Relaxed structures from a DFT study of CF3COOH adsorbed on hydroxylated monoclinic HfO2(-111), with 2.3 terminal OH and 2.3 bridging OH per nm²

They can include metastable forms and reference structures, such as a clean host or a free molecule. Learned potentials proposed many of the starting structures, and made any amorphous part.

A slab (C2F3H13Hf36O80), relaxed in r2SCAN+rVV10 with the first 45 atoms held:
134
Lattice="11.8704 0 0 -4.9449 11.0328 0 0 0 32" pbc="T T F"
H 5.751 0.775 5.004
H 0.148 4.439 5
H 6.411 8.122 5.001
O 6.536 0.742 5.556
O 0.933 4.409 5.553
O 7.196 8.091 5.554
H 7.313 2.317 5.789
H 1.708 5.995 5.787
H -3.897 9.674 5.787
O 7.827 3.063 6.194
O 2.221 6.74 6.193
O -3.384 10.418 6.194
O 10.59 0.437 6.717
O 4.985 4.115 6.717
O -0.62 7.793 6.717
O 4.18 0.523 6.891
O -1.425 4.201 6.891
O 4.84 7.878 6.891
O 1.743 1.992 7.309
Hf 9.5 2.307 7.263
O 8.008 5.67 7.308
Hf 3.895 5.984 7.263
O 2.403 9.348 7.307
Hf -1.71 9.662 7.263
Hf 6.26 0.164 7.485
O 8.253 0.694 7.528
Hf 3.756 2.563 7.468
Hf 0.655 3.841 7.484
O 2.648 4.372 7.528
Hf -1.849 6.241 7.467
Hf 6.92 7.519 7.484
O -2.957 8.05 7.527
Hf 4.416 9.918 7.467
Hf 0.508 0.409 7.787
Hf 6.774 4.087 7.787
Hf 1.168 7.764 7.787
O 5.817 2.115 8.188
O 0.213 5.793 8.187
O 6.478 9.47 8.187
O -0.555 2.245 8.378
O 5.71 5.923 8.378
O 0.104 9.6 8.378
O 8.502 3.201 8.729
O 2.897 6.879 8.728
O -2.708 10.556 8.728
O 3.714 2.771 9.432
O -1.927 6.412 9.44
O 4.354 10.116 9.432
O 6.619 0.166 9.8
O 0.998 3.827 9.789
O 7.266 7.49 9.79
O 0.199 0.29 9.936
O 6.471 3.977 9.93
O 0.863 7.65 9.937
Hf 5.497 1.986 10.304
Hf -0.137 5.664 10.323
Hf 6.151 9.322 10.293
Hf -0.257 2.264 10.549
Hf 5.988 5.948 10.543
Hf 0.394 9.632 10.543
O 4.236 0.412 10.613
O 4.879 7.761 10.639
O -1.581 9.028 10.65
O 9.624 1.692 10.684
O -1.374 4.08 10.668
O 4.004 5.356 10.661
Hf 2.897 7.167 10.747
Hf -2.69 10.836 10.735
Hf 8.524 3.509 10.756
Hf 8.364 0.127 10.987
Hf 2.748 3.786 10.972
Hf -2.836 7.465 10.997
O 1.819 1.783 11.298
O 2.426 9.147 11.343
O 7.997 5.459 11.383
O 7.263 1.998 11.531
O 1.614 5.617 11.516
O -3.969 9.297 11.489
O 4.545 3.015 11.849
O 5.198 10.359 11.825
O -1.056 6.71 11.868
O -0.235 2.392 12.572
O 5.921 6.146 12.596
O 0.364 9.872 12.574
O 3.139 7.183 12.911
O -2.392 10.855 12.897
O 2.388 3.629 13.069
O 8.838 3.643 13.091
O -3.198 7.318 13.075
O 3.055 10.999 13.071
Hf 1.513 1.613 13.454
Hf 7.626 5.39 13.536
Hf 2.114 9.037 13.49
O 5.608 1.391 13.713
O -0.165 5.036 13.724
O 6.218 8.691 13.662
Hf 7.591 1.935 13.829
Hf 4.471 3.21 13.81
Hf 1.895 5.571 13.762
Hf -3.654 9.265 13.79
Hf 5.144 10.52 13.785
Hf -1.118 6.981 13.899
O 0.235 0.041 13.963
O 6.467 3.778 14.026
Hf 4.927 7.144 14.037
O 0.882 7.446 13.984
Hf -0.592 10.835 14.038
Hf -1.201 3.289 14.108
O 9.65 1.464 14.354
O 3.942 5.231 14.41
O -1.579 8.959 14.418
O 3.293 1.639 14.558
O 3.898 8.992 14.567
O 9.246 5.758 14.916
O 0.553 2.552 15.061
O 6.552 6.411 15.122
O 1.075 10.063 15.09
H 7.078 7.161 15.514
H 1.592 10.796 15.512
H 0.962 3.264 15.588
O 7.289 1.362 15.738
O 7.86 8.712 15.692
O 1.523 5.128 15.754
O -1.59 4.034 16.004
C -1.931 5.307 16.069
O -0.826 6.239 16.101
H 0.052 5.744 16.158
H 8.034 1.396 16.344
H -3.28 8.63 16.309
H 2.262 5.184 16.365
F 7.976 4.792 17.284
C 9.09 5.532 17.342
F 8.725 6.814 17.507
F -2.085 5.168 18.422

A slab (C2F3H13Hf36O80), relaxed in r2SCAN+rVV10 with the first 45 atoms held:
134
Lattice="11.8704 0 0 -4.9449 11.0328 0 0 0 32" pbc="T T F"
H 5.751 0.775 5.004
H 0.148 4.439 5
H 6.411 8.122 5.001
O 6.536 0.742 5.556
O 0.933 4.409 5.553
O 7.196 8.091 5.554
H 7.313 2.317 5.789
H 1.708 5.995 5.787
H -3.897 9.674 5.787
O 7.827 3.063 6.194
O 2.221 6.74 6.193
O -3.384 10.418 6.194
O 10.59 0.437 6.717
O 4.985 4.115 6.717
O -0.62 7.793 6.717
O 4.18 0.523 6.891
O -1.425 4.201 6.891
O 4.84 7.878 6.891
O 1.743 1.992 7.309
Hf 9.5 2.307 7.263
O 8.008 5.67 7.308
Hf 3.895 5.984 7.263
O 2.403 9.348 7.307
Hf -1.71 9.662 7.263
Hf 6.26 0.164 7.485
O 8.253 0.694 7.528
Hf 3.756 2.563 7.468
Hf 0.655 3.841 7.484
O 2.648 4.372 7.528
Hf -1.849 6.241 7.467
Hf 6.92 7.519 7.484
O -2.957 8.05 7.527
Hf 4.416 9.918 7.467
Hf 0.508 0.409 7.787
Hf 6.774 4.087 7.787
Hf 1.168 7.764 7.787
O 5.817 2.115 8.188
O 0.213 5.793 8.187
O 6.478 9.47 8.187
O -0.555 2.245 8.378
O 5.71 5.923 8.378
O 0.104 9.6 8.378
O 8.502 3.201 8.729
O 2.897 6.879 8.728
O -2.708 10.556 8.728
O 3.698 2.775 9.441
O -1.901 6.444 9.434
O 4.358 10.124 9.434
O 6.61 0.151 9.792
O 1.018 3.826 9.797
O 7.273 7.504 9.782
O 0.206 0.299 9.941
O 6.47 3.978 9.94
O 0.866 7.653 9.941
Hf 5.476 1.99 10.319
Hf -0.106 5.65 10.298
Hf 6.15 9.332 10.295
Hf -0.261 2.281 10.546
Hf 5.995 5.955 10.541
Hf 0.393 9.638 10.546
O 4.219 0.411 10.616
O -1.378 4.09 10.609
O 4.88 7.771 10.612
O 9.629 1.678 10.674
Hf 8.517 3.486 10.741
O 4.023 5.364 10.691
Hf 2.901 7.174 10.748
O -1.585 9.035 10.673
Hf -2.702 10.847 10.754
Hf 8.357 0.119 10.985
Hf 2.777 3.786 11.02
Hf -2.845 7.476 10.976
O 8.044 5.469 11.336
O 1.769 1.791 11.364
O 2.426 9.155 11.354
O 7.241 1.952 11.503
O 1.635 5.626 11.519
O -3.981 9.297 11.506
O 4.545 2.99 11.883
O -1.054 6.681 11.85
O 5.207 10.355 11.853
O -0.283 2.541 12.576
O 6.014 6.25 12.569
O 0.378 9.9 12.581
O 8.822 3.53 12.906
O 3.189 7.227 12.912
O -2.418 10.852 12.908
O 2.427 3.655 13.123
O -3.179 7.331 13.076
O 3.076 11.02 13.088
Hf 1.462 1.665 13.51
Hf 7.762 5.351 13.455
Hf 2.122 9.05 13.509
O 5.598 1.398 13.783
Hf 7.586 1.942 13.788
O -0.014 5.075 13.759
Hf 1.98 5.612 13.809
Hf -1.113 6.892 13.814
O 6.256 8.737 13.764
Hf -3.623 9.267 13.806
Hf 5.152 10.568 13.814
Hf 4.475 3.214 13.921
O 6.52 3.799 13.934
O 0.241 0.079 14.021
Hf -1.254 3.465 14.044
Hf 4.977 7.157 14.003
O 0.899 7.458 14.009
Hf -0.613 10.831 14.043
O 9.663 1.563 14.393
O 4.054 5.301 14.381
O -1.553 8.922 14.416
O 3.228 1.605 14.55
O -2.354 5.341 14.572
O 3.916 9.028 14.571
O 0.414 2.704 15.101
O 6.65 6.329 15.15
O 1.076 10.077 15.111
H 0.937 3.449 15.502
H 7.182 7.099 15.523
H 1.576 10.807 15.537
O 1.719 4.99 15.728
O 7.96 8.576 15.714
O 7.341 1.508 15.766
O 4.895 3.187 16.135
H 6.513 5.144 16.121
H 8.164 1.442 16.26
H 2.505 4.923 16.276
H -3.128 8.542 16.271
C 5.817 3.449 16.898
O 6.628 4.444 16.878
F 5.429 1.391 18.023
C 5.982 2.589 18.17
F 7.257 2.443 18.526
F 5.343 3.224 19.173

A slab (C2F3H13Hf36O80), relaxed in r2SCAN+rVV10 with the first 45 atoms held:
134
Lattice="11.8704 0 0 -4.9449 11.0328 0 0 0 32" pbc="T T F"
H 5.751 0.775 5.004
H 0.148 4.439 5
H 6.411 8.122 5.001
O 6.536 0.742 5.556
O 0.933 4.409 5.553
O 7.196 8.091 5.554
H 7.313 2.317 5.789
H 1.708 5.995 5.787
H -3.897 9.674 5.787
O 7.827 3.063 6.194
O 2.221 6.74 6.193
O -3.384 10.418 6.194
O 10.59 0.437 6.717
O 4.985 4.115 6.717
O -0.62 7.793 6.717
O 4.18 0.523 6.891
O -1.425 4.201 6.891
O 4.84 7.878 6.891
O 1.743 1.992 7.309
Hf 9.5 2.307 7.263
O 8.008 5.67 7.308
Hf 3.895 5.984 7.263
O 2.403 9.348 7.307
Hf -1.71 9.662 7.263
Hf 6.26 0.164 7.485
O 8.253 0.694 7.528
Hf 3.756 2.563 7.468
Hf 0.655 3.841 7.484
O 2.648 4.372 7.528
Hf -1.849 6.241 7.467
Hf 6.92 7.519 7.484
O -2.957 8.05 7.527
Hf 4.416 9.918 7.467
Hf 0.508 0.409 7.787
Hf 6.774 4.087 7.787
Hf 1.168 7.764 7.787
O 5.817 2.115 8.188
O 0.213 5.793 8.187
O 6.478 9.47 8.187
O -0.555 2.245 8.378
O 5.71 5.923 8.378
O 0.104 9.6 8.378
O 8.502 3.201 8.729
O 2.897 6.879 8.728
O -2.708 10.556 8.728
O 3.701 2.77 9.433
O -1.905 6.442 9.431
O 4.36 10.122 9.441
O 6.62 0.147 9.795
O 1.01 3.823 9.778
O 7.269 7.519 9.807
O 0.209 0.297 9.943
O 6.468 3.979 9.944
O 0.86 7.652 9.937
Hf 5.501 1.982 10.296
Hf -0.109 5.649 10.291
Hf 6.128 9.344 10.318
Hf -0.268 2.278 10.544
Hf 0.391 9.634 10.532
O 4.224 0.418 10.594
O -1.381 4.089 10.605
Hf 5.994 5.966 10.585
O 4.878 7.765 10.618
O 9.631 1.676 10.682
Hf 8.511 3.49 10.745
O 4.025 5.355 10.687
O -1.595 9.039 10.667
Hf -2.689 10.867 10.733
Hf 2.908 7.162 10.761
Hf 8.379 0.112 11.014
Hf 2.757 3.796 10.981
Hf -2.842 7.463 10.97
O 1.772 1.803 11.347
O 8.04 5.47 11.336
O 2.413 9.141 11.354
O 7.239 1.953 11.505
O 1.626 5.618 11.496
O -3.967 9.319 11.535
O 4.547 2.999 11.85
O -1.055 6.675 11.843
O 5.207 10.329 11.893
O -0.273 2.558 12.571
O 6.008 6.248 12.623
O 0.334 9.886 12.565
O 8.808 3.523 12.91
O 3.192 7.158 12.929
O -2.389 10.895 12.892
O 2.429 3.664 13.084
O -3.172 7.335 13.073
O 3.065 11.031 13.088
Hf 1.469 1.698 13.498
Hf 7.742 5.337 13.479
Hf 2.089 9.018 13.471
O 5.585 1.385 13.75
O -0.011 5.069 13.738
Hf -3.613 9.312 13.674
Hf 7.59 1.918 13.805
Hf 4.492 3.218 13.813
Hf 1.99 5.6 13.81
Hf -1.119 6.872 13.806
O 6.313 8.74 13.849
O 0.254 0.112 13.939
Hf 5.139 10.573 13.925
Hf -1.261 3.469 14.037
O 6.51 3.747 13.991
O 0.876 7.445 14.004
Hf -0.601 10.836 14.036
Hf 4.991 7.182 14.16
O 9.66 1.588 14.414
O 4.062 5.231 14.435
O -1.634 8.921 14.438
O 3.856 9.011 14.417
O 3.254 1.66 14.579
O -2.34 5.326 14.574
O 0.423 2.711 15.099
O 6.766 6.301 15.059
O 1.052 10.055 15.09
H 0.935 3.462 15.503
H 1.579 10.803 15.485
O 7.31 1.297 15.73
O 1.688 5.026 15.74
O -3.741 9.42 15.935
H 6.829 6.104 15.995
O 5.477 10.082 16.166
H 8.103 1.225 16.268
H 2.473 5.007 16.295
O 5.063 7.847 16.336
H -4.425 9.987 16.329
H -2.925 9.451 16.443
C 5.25 8.999 16.77
C 5.277 9.152 18.311
F 6.51 9.569 18.686
F 4.397 10.075 18.714
F 5.02 8.016 18.95

A slab (C2F3H13Hf36O80), relaxed in r2SCAN+rVV10 with the first 45 atoms held:
134
Lattice="11.8704 0 0 -4.9449 11.0328 0 0 0 32" pbc="T T F"
H 5.751 0.775 5.004
H 0.148 4.439 5
H 6.411 8.122 5.001
O 6.536 0.742 5.556
O 0.933 4.409 5.553
O 7.196 8.091 5.554
H 7.313 2.317 5.789
H 1.708 5.995 5.787
H -3.897 9.674 5.787
O 7.827 3.063 6.194
O 2.221 6.74 6.193
O -3.384 10.418 6.194
O 10.59 0.437 6.717
O 4.985 4.115 6.717
O -0.62 7.793 6.717
O 4.18 0.523 6.891
O -1.425 4.201 6.891
O 4.84 7.878 6.891
O 1.743 1.992 7.309
Hf 9.5 2.307 7.263
O 8.008 5.67 7.308
Hf 3.895 5.984 7.263
O 2.403 9.348 7.307
Hf -1.71 9.662 7.263
Hf 6.26 0.164 7.485
O 8.253 0.694 7.528
Hf 3.756 2.563 7.468
Hf 0.655 3.841 7.484
O 2.648 4.372 7.528
Hf -1.849 6.241 7.467
Hf 6.92 7.519 7.484
O -2.957 8.05 7.527
Hf 4.416 9.918 7.467
Hf 0.508 0.409 7.787
Hf 6.774 4.087 7.787
Hf 1.168 7.764 7.787
O 5.817 2.115 8.188
O 0.213 5.793 8.187
O 6.478 9.47 8.187
O -0.555 2.245 8.378
O 5.71 5.923 8.378
O 0.104 9.6 8.378
O 8.502 3.201 8.729
O 2.897 6.879 8.728
O -2.708 10.556 8.728
O 3.7 2.787 9.437
O -1.899 6.455 9.438
O 4.369 10.136 9.431
O 6.614 0.159 9.784
O 1.017 3.837 9.81
O 7.285 7.504 9.792
O 0.206 0.299 9.943
O 6.468 3.981 9.942
O 0.868 7.652 9.948
Hf 5.475 1.989 10.314
Hf -0.125 5.664 10.318
Hf 6.162 9.331 10.295
Hf -0.263 2.287 10.545
Hf 6 5.963 10.547
Hf 0.393 9.643 10.539
O 4.21 0.411 10.573
O -1.384 4.086 10.591
O 4.882 7.774 10.573
O 9.63 1.683 10.682
Hf 8.51 3.499 10.745
O 4.023 5.361 10.7
Hf 2.916 7.184 10.737
O -1.574 9.029 10.704
Hf -2.7 10.841 10.749
Hf 8.364 0.127 10.971
Hf 2.78 3.78 11.013
Hf -2.827 7.46 11.014
O 2.439 9.167 11.328
O 1.767 1.793 11.355
O 8.03 5.476 11.351
O 7.234 1.954 11.504
O 1.645 5.632 11.54
O -3.975 9.295 11.518
O 4.518 2.953 11.885
O -1.082 6.607 11.891
O 5.201 10.344 11.854
O -0.272 2.562 12.586
O 5.99 6.285 12.572
O 0.415 10 12.552
O 8.836 3.52 12.891
O 3.242 7.244 12.886
O -2.408 10.881 12.9
O 8.033 0.011 13.084
O 2.41 3.667 13.139
O -3.173 7.339 13.119
Hf 1.476 1.662 13.487
Hf 7.742 5.372 13.483
Hf 2.144 9.075 13.459
Hf 1.99 5.675 13.701
O 0.891 7.505 13.733
O 5.606 1.413 13.834
Hf 7.592 1.966 13.758
O 6.499 3.811 13.821
O 6.255 8.76 13.796
Hf -3.616 9.282 13.814
Hf 5.153 10.578 13.813
Hf 4.464 3.223 13.925
O 0.045 5.057 13.866
Hf -1.114 6.906 13.926
O 0.239 0.093 13.985
Hf -1.266 3.479 14.044
Hf 5.002 7.167 14.05
Hf -0.608 10.844 14.028
O 9.636 1.579 14.422
O 3.978 5.287 14.413
O -1.536 8.962 14.384
O 3.22 1.617 14.572
O -2.364 5.285 14.563
O 3.91 9.039 14.569
O 0.383 2.62 15.129
O 6.659 6.346 15.117
O 1.074 10.03 15.101
H 7.186 7.083 15.524
H 1.577 10.719 15.568
O -3.864 8.647 15.732
O 7.268 1.727 15.797
H 0.904 3.096 15.782
O 1.702 5.953 15.862
O -0.398 6.782 16.044
O 5.114 3.207 16.103
H 5.947 2.644 16.152
H 5.392 4.109 16.311
H -3.071 8.591 16.273
H 8.052 1.728 16.354
C 0.702 6.409 16.482
C 0.896 6.458 18.015
F 2.056 7.043 18.331
F 0.924 5.196 18.49
F -0.087 7.11 18.629
